Relaxed structures: amorphous SiO2/HfO2 with an oxide layer of 75% Zr and 25% Li

Each slab has the added oxide between SiO2 below and HfO2 above. Learned potentials melted, quenched and relaxed it. DFT then relaxed only its middle, for up to 12 steps.

A slab (Hf24Li2O109Si24Zr6), relaxed in r2SCAN:
165
Lattice="10.5 0 0 0 10.5 0 0 0 29" pbc="T T F"
O 3.696 0.195 5.362
O 1.957 2.213 5.4
O 0.95 10.071 5.449
O 6.264 9.827 5.562
O 7.103 7.134 5.736
O 8.821 9.131 5.745
Si 2.177 0.62 5.822
O 6.562 4.452 5.83
O 9.173 5.46 5.826
O 1.336 4.87 5.916
O 0.394 7.495 6.077
Si 5.102 0.3 6.219
O 3.919 3.954 6.175
Si 7.304 8.705 6.19
Si 10.387 9.056 6.233
O 5.554 1.892 6.338
Si 2.313 3.588 6.266
Si 7.601 5.665 6.273
Si 0.138 5.901 6.427
Si 5.445 3.518 6.633
O 2.238 0.575 7.431
O 4.855 10.169 7.703
O 2.057 3.175 7.814
O 6.982 8.707 7.804
O 10.259 9.547 7.776
O 7.612 5.646 7.895
O 0.058 5.784 8.041
O 5.776 3.847 8.223
Si 1.889 1.726 8.498
O 4.657 7.613 8.608
Si 5.565 8.991 8.569
O 0.335 1.472 8.895
Si 6.919 4.729 9.027
Si 10.296 10.442 9.104
Li 3.063 7.59 9.274
O 3.007 1.494 9.588
Si 0.387 5.701 9.586
O 1.992 6.018 9.598
O 8.91 10.292 9.887
O 7.807 3.776 9.993
O 5.834 9.745 10.016
O 6.229 5.698 10.149
O 1.004 9.831 10.175
O 0.237 4.244 10.308
O 3.673 4.031 10.392
O 10.124 6.774 10.569
Si 2.88 5.34 10.798
O 5.978 2.07 10.923
Zr 4.002 2.165 11.07
O 3.838 6.608 11.104
Si 7.365 2.814 11.24
Si 5.428 6.435 11.301
Si 8.789 0.24 11.444
O 8.6 1.82 11.449
Si 6.052 9.474 11.571
Si 1.254 10.26 11.748
O 5.989 7.861 11.754
Si 0.504 4.227 11.939
O 2.297 1.006 11.982
O 1.889 5.124 12.075
O 7.522 9.971 12.098
O 10.191 0.004 12.224
Si 9.742 6.681 12.166
O 8.188 7.047 12.462
O 4.885 10.038 12.543
O 0.648 2.844 12.648
O 9.855 5.104 12.64
O 7.211 3.487 12.718
O 3.678 3.13 12.846
O 5.538 5.662 12.766
O 1.931 9.274 12.916
O 0.147 7.651 13.097
Zr 2.117 2.136 13.828
Hf 6.991 6.629 13.926
Zr 4.66 4.264 14.199
Si 0.956 8.548 14.225
Hf 4.004 9.348 14.214
Si 7.274 3.21 14.325
O 3.203 0.597 14.649
O 5.783 8.12 14.563
O 2.608 7.976 14.734
O 5.809 2.533 14.764
O 6.89 4.78 14.787
O 0.157 9.862 14.801
O 8.547 2.461 14.88
O 3.945 5.692 15.249
O 0.78 2.11 15.32
O 3.308 3.135 15.323
Hf 9.593 0.858 15.581
O 8.135 7.306 15.597
O 0.332 7.435 15.598
O 0.912 4.792 15.774
O 7.844 10.426 15.864
O 4.951 10.084 15.992
Zr 2.257 6.175 16.129
Hf 4.403 1.624 16.19
Zr 6.648 8.957 16.261
Si 9.508 7.401 16.504
Zr 1.074 3.251 16.983
O 10.138 1.273 17.416
O 9.353 8.772 17.356
O 2.745 1.806 17.468
O 5.682 2.419 17.543
O 2.537 4.613 17.66
O 9.748 6.325 17.702
O 6.261 7.86 17.872
O 2.565 7.199 17.96
O 9.857 3.602 18.349
O 3.85 10.149 19.088
Hf 6.059 3.348 19.189
O 4.861 5.027 19.217
O 7.445 4.996 19.183
O 1.129 10.1 19.233
Hf 9.631 1.676 19.274
Hf 2.838 5.617 19.335
Hf 2.605 8.686 19.349
Hf 9.693 8.829 19.291
Hf 2.736 1.251 19.377
Hf 9.638 5.285 19.364
Hf 6.229 6.626 19.379
O 8.594 10.407 19.411
O 1.03 5.016 19.816
Li 6.806 0.251 19.921
O 0.986 2.195 19.939
O 7.776 2.38 19.9
O 8.129 7.547 19.915
O 4.376 2.394 19.96
O 4.263 7.436 19.959
O 0.836 7.679 19.975
O 2.674 0.972 21.561
O 6.179 0.972 21.561
O 9.677 0.972 21.562
O 2.682 6.223 21.561
O 6.183 6.222 21.558
O 9.679 6.221 21.56
O 2.683 3.499 21.761
O 6.184 3.501 21.758
O 9.682 3.5 21.759
O 6.18 8.75 21.753
O 9.682 8.749 21.755
O 2.682 8.751 21.755
Hf 0.931 2.388 22.047
Hf 4.434 2.39 22.046
Hf 7.932 2.387 22.047
Hf 0.932 7.639 22.043
Hf 4.431 7.638 22.041
Hf 7.931 7.638 22.04
Hf 2.683 4.974 23.148
Hf 6.184 4.977 23.145
Hf 9.682 4.974 23.147
Hf 2.68 10.225 23.146
Hf 6.18 10.222 23.145
Hf 9.68 10.224 23.145
O 0.929 1.019 23.519
O 4.428 1.02 23.517
O 7.93 1.021 23.522
O 0.932 6.269 23.516
O 4.434 6.27 23.515
O 7.931 6.273 23.518
O 0.931 3.828 23.575
O 4.435 3.83 23.572
O 7.932 3.831 23.572
O 0.93 9.079 23.568
O 4.431 9.078 23.569
O 7.929 9.079 23.565

A slab (Hf24Li2O109Si24Zr6), relaxed in r2SCAN:
165
Lattice="10.5 0 0 0 10.5 0 0 0 29" pbc="T T F"
O 8.274 3.358 5.295
O 6.327 1.685 5.376
O 5.627 4.313 5.61
O 10.084 5.055 5.704
O 4.597 10.316 5.736
O 1.891 0.118 5.835
Si 6.782 3.162 5.867
O 0.167 2.249 6.009
O 9.786 10.264 6.136
Si 9.652 3.538 6.151
O 1.067 7.062 6.157
O 9.02 7.674 6.176
O 7.184 9.766 6.239
Si 5.993 0.391 6.304
O 3.271 8.268 6.376
Si 0.534 0.724 6.539
O 3.303 5.57 6.452
Si 10.114 6.482 6.514
Si 3.222 9.884 6.457
Si 8.67 9.215 6.667
Si 4.653 4.762 6.876
Si 2.508 6.942 6.869
O 6.888 3.154 7.495
O 4.352 3.371 7.713
O 9.363 3.619 7.734
O 5.704 0.952 7.828
O 5.41 5.811 7.842
O 3.261 10.345 8.008
O 9.987 6.098 8.106
O 0.81 0.624 8.168
Si 5.638 2.513 8.301
O 8.748 9.251 8.288
O 2.224 7.022 8.461
Si 9.175 4.836 8.773
O 6.569 7.898 8.786
O 7.698 5.417 9.037
Si 6.348 6.304 9.042
Si 2.168 0.381 9.058
Si 7.702 8.908 9.46
O 2.54 1.683 9.938
O 5.654 2.176 9.873
O 7.118 10.313 10.037
O 9.924 4.366 10.108
Si 1.945 6.977 10.065
O 2.045 9.7 10.155
O 1.907 5.396 10.368
Si 5.831 0.65 10.523
O 5.686 6.022 10.499
O 4.623 10.079 10.471
O 8.507 8.221 10.682
O 0.52 7.52 10.771
O 3.255 7.639 10.776
Si 0.708 4.598 11.079
Si 3.35 9.238 11.062
Si 2.146 1.901 11.524
O 1.307 3.237 11.608
Si 9.746 7.964 11.704
O 7.527 4.754 11.907
Si 6.007 5.343 11.949
O 6.013 1.221 12.051
O 5.125 3.982 12.145
O 1.232 0.804 12.21
O 3.517 2.02 12.38
O 0.133 5.314 12.38
Si 5.031 2.456 12.625
O 3.226 9.55 12.617
O 10.155 9.184 12.713
O 8.947 7.168 12.966
Zr 8.901 4.984 13.238
O 5.841 6.378 13.182
Zr 1.423 9.804 13.518
Li 6.725 0.743 13.859
O 5.538 2.24 14.145
O 1.775 7.83 14.202
O 9.128 3.262 14.405
Zr 8.794 8.521 14.645
O 8.278 10.445 14.625
O 0.547 0.374 14.998
O 8.069 5.602 15.023
O 0.384 5.569 15.087
Zr 5.865 6.454 15.233
O 5.387 4.57 15.336
Zr 9.486 1.465 15.432
Si 1.12 6.999 15.376
Si 5.519 3 15.614
O 4.3 7.503 15.799
O 7.315 7.966 15.828
O 10.348 8.025 15.84
Li 2.243 3.282 16.001
Zr 9.444 4.673 16.149
O 4.089 2.53 16.245
O 7.014 2.547 16.172
O 0.28 2.944 16.275
O 1.815 6.769 16.85
O 9.172 1.228 17.568
O 9.178 6.306 17.627
O 5.896 6.36 17.576
Hf 3.888 7.779 17.69
O 2.15 3.8 17.945
O 5.604 8.915 17.924
O 9.098 8.944 17.923
O 2.15 8.952 17.922
O 5.603 1.204 18.036
O 2.136 1.281 17.956
O 9.044 3.759 17.99
Hf 0.34 7.819 18.049
O 5.626 3.711 18.07
Hf 7.35 7.756 18.057
Hf 7.283 2.413 18.239
Hf 0.467 2.431 18.266
Hf 3.905 2.397 18.299
O 3.754 6.238 19.045
Hf 5.649 5.184 19.341
O 0.508 6.267 19.375
Hf 2.166 10.318 19.44
Hf 9.12 10.331 19.41
Hf 2.16 5.055 19.469
Hf 9.11 5.167 19.454
Hf 5.586 10.275 19.456
O 7.423 6.32 19.582
O 0.308 0.951 19.657
O 7.476 0.981 19.651
O 3.855 0.975 19.779
O 0.365 8.935 19.835
O 7.361 8.958 19.837
O 0.366 3.747 19.882
O 3.871 3.795 19.921
O 7.396 3.784 19.884
O 3.88 8.963 19.86
O 2.129 4.882 21.546
O 5.631 4.886 21.547
O 9.122 4.887 21.548
O 2.129 10.131 21.541
O 5.63 10.135 21.542
O 9.121 10.136 21.542
O 2.132 2.356 21.736
O 5.634 2.358 21.742
O 9.132 2.36 21.74
O 2.132 7.605 21.738
O 5.632 7.608 21.743
O 9.13 7.608 21.74
Hf 0.382 3.471 22.028
Hf 3.882 3.471 22.028
Hf 7.382 3.476 22.031
Hf 0.382 8.72 22.024
Hf 3.883 8.72 22.025
Hf 7.381 8.725 22.028
Hf 2.132 0.884 23.124
Hf 5.633 0.885 23.128
Hf 9.131 0.886 23.126
Hf 2.132 6.135 23.128
Hf 5.633 6.136 23.132
Hf 9.13 6.137 23.131
O 0.38 4.841 23.499
O 3.882 4.84 23.501
O 7.379 4.843 23.509
O 0.379 10.09 23.494
O 3.881 10.09 23.496
O 7.38 10.092 23.504
O 0.383 2.031 23.553
O 3.881 2.031 23.554
O 7.383 2.033 23.554
O 0.383 7.283 23.554
O 3.881 7.283 23.555
O 7.383 7.284 23.556

A slab (Hf24Li2O109Si24Zr6), relaxed in r2SCAN:
165
Lattice="10.5 0 0 0 10.5 0 0 0 29" pbc="T T F"
O 10.432 10.447 5.169
O 2.629 0.649 5.27
O 0.204 5.222 5.267
O 7.85 9.579 5.292
O 0.784 2.546 5.447
O 2.8 4.302 5.387
O 5.471 4.987 5.499
O 8.093 5.905 5.458
O 9.876 7.841 5.62
O 6.049 7.687 5.651
O 5.212 10.276 5.666
Si 1.084 0.961 5.751
Si 1.238 4.073 5.848
Si 9.383 9.387 5.862
O 4.524 2.376 5.982
Si 6.55 6.152 5.965
Si 9.622 6.257 5.968
Si 6.425 9.243 6.05
Si 4.026 0.804 6.138
Si 4.257 4.004 6.082
O 1.032 0.646 7.338
O 1.184 4.244 7.46
O 9.28 9.691 7.467
O 4.113 4.438 7.639
O 6.723 6.075 7.56
O 9.85 6.064 7.586
O 3.598 0.367 7.672
O 6.734 9.429 7.652
Si 8.024 10.09 8.416
Si 2.177 0.593 8.46
O 7.815 1.216 8.506
Si 0.467 5.274 8.48
O 5.628 2.714 8.786
Si 4.703 4.042 9.076
Si 6.493 6.424 9.113
O 1.035 6.759 9.093
O 1.841 9.593 9.201
O 1.946 1.868 9.417
O 5.686 7.81 9.352
Si 6.806 1.892 9.561
O 5.688 5.153 9.71
O 0.644 4.277 9.8
O 3.284 7.432 9.796
Si 1.797 8.035 9.801
O 8.171 9.44 9.86
O 3.377 3.961 9.991
O 7.819 6.747 10.003
Si 1.907 3.299 10.216
O 6.117 0.736 10.461
O 7.867 2.652 10.513
Si 4.589 7.97 10.524
Si 8.06 8.15 10.815
O 4.309 9.484 11.027
O 3.889 1.616 11.364
O 1.476 8.171 11.418
Si 4.935 0.397 11.499
O 9.482 8.005 11.481
O 1.862 3.056 11.845
O 5.007 7.015 11.759
O 6.984 8.486 12.031
Si 7.953 2.369 12.109
Si 0.213 8.327 12.434
Si 3.099 2.308 12.599
O 6.634 3.188 12.602
O 7.975 0.846 12.692
O 9.336 3.032 12.653
Si 6.12 7.081 12.959
O 0.296 9.847 13.043
O 5.282 0.33 13.077
O 7.61 6.394 13.186
Li 2.199 9.868 13.434
O 3.999 3.224 13.634
O 2.695 1.127 13.651
O 0.095 7.32 13.69
O 5.247 5.814 13.849
Zr 7.012 9.924 13.755
O 5.738 8.157 14.179
Si 9.471 3.206 14.253
Zr 6.112 4.026 14.252
O 9.948 4.701 14.574
Zr 9.029 6.474 14.64
Li 2.631 4.311 14.742
O 7.975 2.846 14.843
O 8.685 9.258 14.845
Zr 10.359 10.423 14.949
O 10.473 2.095 14.952
Hf 3.975 1.532 15.23
O 1.643 9.646 15.297
O 2.888 6.012 15.418
O 6.288 0.03 15.538
O 7.382 5.255 15.513
Hf 4.639 6.871 15.523
O 5.553 2.742 15.745
O 2.608 2.704 15.959
O 8.863 7.069 16.679
Zr 7.405 2.345 16.776
O 5.173 5.422 16.803
O 3.618 0.413 16.888
O 8.599 0.656 16.863
Hf 0.831 2.736 16.887
O 1.048 4.638 16.931
O 3.479 7.964 16.934
O 6.13 7.834 17.039
O 0.611 0.579 17.089
O 0.82 7.844 17.099
O 9.272 3.295 17.177
Hf 7.08 9.748 17.24
Hf 2.025 6.242 17.288
Hf 2.039 9.534 17.323
Zr 7.247 5.976 17.378
O 6.213 1.04 17.872
O 6.898 3.9 18.163
Hf 9.892 7.521 18.538
O 8.655 9.239 18.545
Hf 9.767 0.514 18.693
Hf 4.825 4.423 18.656
O 3.49 5.97 18.703
Hf 4.659 7.785 18.651
Hf 4.475 0.745 18.759
O 3.947 2.653 18.753
O 8.671 5.831 18.922
O 0.545 2.439 18.994
O 3.399 9.487 18.966
Hf 8.984 3.737 19.103
O 0.846 6.217 19.094
O 0.703 9.47 19.105
O 5.958 9.452 19.063
O 6.067 6.191 19.219
O 8.377 1.882 19.342
O 10.145 4.219 20.749
O 4.894 4.405 20.718
O 4.826 7.809 20.67
O 10.156 0.616 20.817
O 10.067 7.716 20.767
O 2.14 7.77 20.832
O 4.952 0.804 20.889
O 2.217 4.308 20.891
O 2.157 0.652 20.977
Hf 1.317 2.515 21.119
Hf 1.11 5.97 21.138
Hf 6.144 9.465 21.125
O 7.412 4.008 21.181
Hf 1.028 9.466 21.202
Hf 6.353 5.835 21.308
O 7.388 7.86 21.352
O 7.463 0.376 21.777
Hf 3.627 7.743 22.246
Hf 6.264 2.313 22.267
Hf 8.991 4.194 22.365
Hf 3.746 4.444 22.4
Hf 9.049 7.535 22.403
Hf 3.679 0.556 22.499
Hf 9.224 0.857 22.498
O 2.903 2.521 22.57
O 10.488 2.519 22.645
O 10.297 5.946 22.707
O 2.484 6.061 22.736
O 4.976 6.272 22.683
O 4.922 9.28 22.695
O 7.857 5.886 22.826
O 2.372 9.403 22.808
O 9.895 9.431 22.851
O 8.075 2.466 23.207
O 5.435 3.799 23.187
O 5.205 1.247 23.507

A slab (Hf24Li2O109Si24Zr6), relaxed in r2SCAN:
165
Lattice="10.5 0 0 0 10.5 0 0 0 29" pbc="T T F"
O 8.019 7.15 5.394
O 6.321 9.27 5.499
O 5.318 6.712 5.646
O 8.17 0.663 5.849
O 4.869 4.063 5.787
O 5.598 1.404 6.021
O 0.346 6.641 6.041
Si 6.573 7.713 5.972
O 3.066 2.214 6.199
Si 6.651 0.181 6.286
O 2.818 5.676 6.292
O 0.367 1.914 6.437
Si 4.449 5.534 6.386
Si 9.285 6.987 6.432
Si 4.62 2.615 6.519
O 8.524 3.012 6.618
Si 9.27 1.555 6.714
O 1.88 10.378 6.764
Si 1.857 1.486 6.996
Si 1.638 6.504 7.043
O 9.398 8.479 7.085
O 8.886 5.684 7.315
O 2.342 7.92 7.363
O 6.735 7.722 7.592
Si 8.494 4.187 7.731
O 6.513 10.289 7.884
O 9.37 0.597 8.037
O 4.791 5.529 7.982
Si 1.972 9.331 7.998
O 4.869 2.918 8.12
Si 9.541 9.507 8.341
O 7.057 4.287 8.431
O 1.124 5.967 8.509
O 2.27 1.735 8.584
Si 6.81 8.898 8.701
O 9.59 3.572 8.759
Si 5.484 4.293 8.776
O 0.569 9.319 8.834
O 3.149 9.835 8.99
O 8.331 9.028 9.316
Si 2.893 0.762 9.786
Si 1.315 5.49 10.044
O 5.806 8.718 9.956
O 2.809 4.869 10.175
Si 9.717 3.325 10.337
O 5.345 4.615 10.33
O 4.121 1.413 10.678
O 10.067 1.801 10.685
O 0.462 4.277 10.721
O 1.755 0.384 10.861
O 8.327 3.764 11.013
Li 6.252 6.384 11.041
O 0.971 6.718 11.042
Si 4.034 5.057 11.232
O 4.189 6.662 11.431
Si 5.859 9.049 11.587
Si 0.601 1.1 11.717
O 6.125 0.126 11.83
Si 5.152 1.421 12
O 6.188 2.659 12.047
O 6.931 7.915 12.033
Si 7.359 3.742 12.317
O 4.448 8.87 12.397
Li 2.014 3.833 12.468
O 6.874 5.281 12.5
O 3.872 4.341 12.632
O 1.286 2.197 12.721
Si 0.804 6.767 12.679
O 10.357 0.184 12.82
Si 3.77 7.464 12.81
O 9.773 7.158 13.081
O 2.165 7.631 13.093
O 4.298 1.462 13.408
O 1.068 5.313 13.383
Hf 7.806 6.839 13.516
O 8.229 3.439 13.643
O 4.607 6.699 13.951
Zr 0.447 1.283 14.419
O 7.377 8.33 14.579
Si 3.496 1.879 14.755
O 2.941 3.419 14.835
Zr 4.629 4.957 15
O 2.287 0.837 15.117
O 10.405 3.069 15.164
O 6.864 0.425 15.335
Zr 1.118 4.696 15.291
O 6.799 5.751 15.343
Zr 8.202 3.971 15.584
O 9.838 0.24 15.738
O 6.24 3.27 15.668
O 9.746 5.618 15.682
O 2.897 5.797 15.694
Zr 8.175 9.59 15.749
O 4.264 1.824 16.195
Hf 6.241 1.525 16.802
O 8.368 2.494 17.091
O 8.181 7.768 17.177
O 4.796 4.981 17.252
O 4.728 7.542 17.34
O 1.122 4.915 17.428
O 1.161 7.429 17.434
O 1.149 2.194 17.471
Hf 6.465 6.423 17.545
O 1.19 10.212 17.533
Hf 2.871 0.923 17.64
O 8.116 5.067 17.575
O 4.779 10.479 17.577
O 8.053 10.461 17.629
Hf 9.923 6.339 17.708
Zr 2.974 6.429 17.69
Hf 9.963 1.036 17.775
O 6.282 2.602 18.67
O 3.16 2.576 18.836
Hf 1.172 3.611 18.956
Hf 8.122 3.618 18.979
Hf 4.718 3.852 19.004
Hf 1.17 8.863 18.994
Hf 4.785 9.029 18.957
Hf 8.098 8.997 19.043
O 6.49 7.733 19.095
O 9.855 2.544 19.2
O 9.852 7.807 19.161
O 2.976 7.871 19.165
O 2.956 5.099 19.363
O 6.391 5.106 19.41
O 9.961 5.064 19.38
O 9.933 10.331 19.427
O 2.931 10.368 19.418
O 6.438 10.2 19.57
O 1.184 3.917 21.099
O 4.679 3.919 21.102
O 8.189 3.921 21.102
O 1.179 9.168 21.094
O 4.689 9.169 21.095
O 8.184 9.171 21.094
O 1.188 1.196 21.282
O 4.683 1.197 21.288
O 8.185 1.196 21.288
O 1.185 6.443 21.292
O 4.684 6.445 21.29
O 8.182 6.446 21.29
Hf 2.934 0.079 21.573
Hf 6.434 0.08 21.576
Hf 9.936 0.077 21.575
Hf 2.934 5.326 21.584
Hf 6.433 5.329 21.581
Hf 9.934 5.327 21.584
Hf 1.187 2.661 22.68
Hf 4.683 2.662 22.683
Hf 8.187 2.662 22.681
Hf 1.184 7.912 22.679
Hf 4.685 7.914 22.678
Hf 8.184 7.917 22.679
O 2.932 9.203 23.041
O 9.933 9.207 23.049
O 2.934 1.509 23.108
O 6.434 1.515 23.104
O 9.938 1.512 23.101
O 2.93 3.953 23.058
O 6.434 3.955 23.052
O 9.939 3.955 23.059
O 2.936 6.763 23.11
O 6.433 6.766 23.108
O 9.932 6.765 23.107
O 6.436 9.209 23.05

A slab (Hf24Li2O109Si24Zr6), relaxed in r2SCAN:
165
Lattice="10.5 0 0 0 10.5 0 0 0 29" pbc="T T F"
O 5.676 0.878 5.26
O 5.989 3.707 5.392
O 4.788 8.552 5.476
O 7.83 5.786 5.667
O 5.156 6.067 6.022
Si 5.959 2.256 6.142
O -0.001 6.681 6.115
Si 5.198 10.013 6.079
Si 6.423 5.077 6.168
O 2.629 6.923 6.154
Si 4.192 7.309 6.382
O 2.158 2.069 6.536
O 1.403 4.589 6.531
Si 8.938 6.659 6.522
O 8.448 8.192 6.515
O 3.774 10.405 6.748
O 8.978 0.225 6.75
O 7.445 2.252 6.765
Si 1.363 6.176 6.855
O 10.113 2.678 7.058
O 6.44 9.789 7.1
O 4.737 2.256 7.242
Si 1.163 3.161 7.218
Si 3.377 1.341 7.332
Si 8.029 9.513 7.308
Si 8.837 1.728 7.362
O 6.666 4.734 7.762
O 8.926 6.031 8.033
O 4.245 7.67 7.979
O 1.363 6.406 8.482
O 6.693 7.176 8.603
Si 7.486 5.762 8.716
O 2.813 1.052 8.829
O 1.645 3.34 8.773
O 8.263 9.516 8.918
O 8.643 1.626 8.97
Si 5.213 7.354 9.22
O 10.267 4.612 9.707
O 4.961 5.78 9.836
Si 8.058 0.352 9.854
Si 0.685 5.94 9.851
Li 8.873 3.468 10.085
O 7.497 5.01 10.152
O 6.651 1.023 10.324
Si 1.136 3.543 10.308
O 5.135 8.435 10.332
Si 2.851 1.192 10.471
Si 5.971 5.037 10.856
O 1.741 5.053 10.866
O 0.241 7.034 10.928
O 2.363 2.625 10.985
O 10.394 2.626 11.037
O 5.674 3.455 11.124
O 1.905 0.029 11.164
O 8.806 0.003 11.221
O 4.339 1.047 11.202
Si 5.761 1.853 11.416
Li 4.878 9.595 11.552
O 6.211 6.042 12.092
O 7.787 8.317 12.435
Si 8.813 9.582 12.563
Si 1.191 10.369 12.632
Si 10.331 2.624 12.677
Zr 0.697 6.021 12.654
O 10.426 9.322 12.716
O 6.35 1.59 12.914
Si 6.538 7.384 12.947
O 8.778 2.491 13.131
O 0.349 4.08 13.099
O 5.206 8.331 13.126
O 0.668 1.314 13.203
O 9.512 6.489 13.457
O 2.34 9.842 13.671
O 8.256 10.49 13.793
Si 7.7 1.521 13.877
O 4.793 4.077 13.889
O 2.023 6.89 13.946
Zr 3.583 8.273 14.287
O 6.814 6.688 14.4
O 3.319 1.683 14.692
Si 3.655 3.238 14.746
O 2.291 4.126 14.885
Zr 8.868 6.223 15.258
O 7.515 1.96 15.426
Zr 5.66 5.179 15.369
O 4.127 6.543 15.443
O 7.664 4.628 15.728
Zr 2.086 0.414 15.808
Zr 2.134 5.833 15.838
O 0.958 9.246 15.918
O 3.908 9.266 15.906
O 0.2 6.041 16.147
O 4.42 3.61 16.158
O 8.427 7.827 16.239
O 0.603 1.708 16.297
Hf 7.585 3.027 17.128
O 2.494 7.272 17.513
O 6.03 4.588 17.642
O 5.916 7.272 17.636
O 2.73 1.98 17.68
Hf 0.857 3.035 17.715
O 9.468 3.921 17.745
O 2.36 4.597 17.663
O 6.016 9.785 17.724
O 5.907 2.047 17.77
Hf 0.827 8.596 17.778
O 2.455 9.918 17.782
Hf 4.285 8.51 17.878
Hf 7.629 8.483 17.864
O 9.481 9.493 17.903
Hf 4.313 3.195 18.148
O 8.128 1.611 18.626
O 0.472 6.855 18.988
O 7.982 6.867 19.045
Hf 6.06 0.614 19.206
O 0.642 1.68 19.181
Hf 2.373 5.926 19.229
Hf 6.029 5.872 19.197
Hf 9.516 0.387 19.311
Hf 2.557 0.669 19.329
Hf 9.457 5.398 19.261
O 4.163 6.982 19.366
O 4.299 1.732 19.643
O 4.259 9.71 19.626
O 0.779 4.41 19.721
O 4.24 4.508 19.689
O 0.837 9.664 19.71
O 7.694 9.751 19.749
O 7.674 4.461 19.762
O 2.493 0.354 21.366
O 5.993 0.358 21.367
O 9.485 0.359 21.368
O 2.494 5.604 21.366
O 5.991 5.607 21.365
O 9.485 5.608 21.366
O 2.498 3.079 21.558
O 5.998 3.081 21.563
O 9.497 3.083 21.564
O 2.498 8.329 21.559
O 5.998 8.332 21.564
O 9.496 8.333 21.564
Hf 0.748 4.195 21.85
Hf 4.247 4.196 21.85
Hf 7.746 4.198 21.853
Hf 0.748 9.445 21.851
Hf 4.249 9.446 21.852
Hf 7.746 9.449 21.855
Hf 2.498 6.859 22.948
Hf 2.498 1.609 22.95
Hf 5.997 1.611 22.953
Hf 9.496 1.612 22.953
Hf 5.998 6.859 22.952
Hf 9.496 6.862 22.951
O 0.744 0.316 23.32
O 4.248 0.316 23.323
O 7.743 0.319 23.327
O 0.744 5.566 23.318
O 4.247 5.565 23.322
O 7.742 5.568 23.325
O 0.75 2.757 23.377
O 4.245 2.758 23.377
O 7.748 2.761 23.379
O 0.75 8.007 23.376
O 4.247 8.007 23.377
O 7.749 8.01 23.379
